Relaxed structures from a DFT study of C at the Σ3 (112)[1-10] symmetric tilt grain boundary in fcc Cu

They can include metastable forms and reference structures, such as a clean host or a free molecule. Learned potentials proposed many of the starting structures, and made any amorphous part.

A bicrystal and its third vector (CCu58), relaxed in r2SCAN:
59
Lattice="2.5284 0 0 0 6.1932 -0.0026 0.0001 -0.0178 42.7932" pbc="T T T"
Cu 1.263 4.147 0.848
Cu 2.527 0.057 0.932
Cu 2.527 2.334 2.014
Cu 1.263 0.404 2.963
Cu 2.527 4.508 3.206
Cu 1.263 2.556 4.196
Cu 2.527 0.512 5.028
Cu 1.263 4.639 5.529
Cu 2.527 2.609 6.382
Cu 1.263 0.536 7.147
Cu 2.527 4.669 7.781
Cu 1.263 2.616 8.565
Cu 2.527 0.548 9.303
Cu 1.263 4.68 9.994
Cu 2.527 2.621 10.75
Cu 1.263 0.555 11.478
Cu 2.527 4.687 12.196
Cu 1.263 2.627 12.934
Cu 2.527 0.562 13.657
Cu 1.263 4.696 14.392
Cu 2.527 2.638 15.114
Cu 1.263 0.569 15.834
Cu 2.527 4.702 16.595
Cu 1.263 2.642 17.301
Cu 2.527 0.591 18.004
Cu 1.263 4.686 18.818
Cu 2.527 2.558 19.494
Cu 1.263 0.588 20.288
C 2.527 5.088 20.334
Cu 1.263 3.732 21.339
Cu 2.527 5.753 22.221
Cu 1.263 1.65 22.73
Cu 2.527 3.665 23.57
Cu 1.263 5.757 24.339
Cu 2.527 1.621 24.979
Cu 1.263 3.676 25.753
Cu 2.527 5.738 26.498
Cu 1.263 1.606 27.182
Cu 2.527 3.664 27.939
Cu 1.263 5.729 28.672
Cu 2.527 1.598 29.382
Cu 1.263 3.659 30.127
Cu 2.527 5.723 30.855
Cu 1.263 1.591 31.573
Cu 2.527 3.651 32.313
Cu 1.263 5.712 33.038
Cu 2.527 1.583 33.758
Cu 1.263 3.644 34.508
Cu 2.527 5.706 35.222
Cu 1.263 1.577 35.938
Cu 2.527 3.638 36.711
Cu 1.263 5.696 37.4
Cu 2.527 1.571 38.109
Cu 1.263 3.63 38.935
Cu 2.527 5.682 39.562
Cu 1.263 1.567 40.266
Cu 2.527 3.592 41.236
Cu 1.263 5.722 41.681
Cu 1.263 1.88 42.652
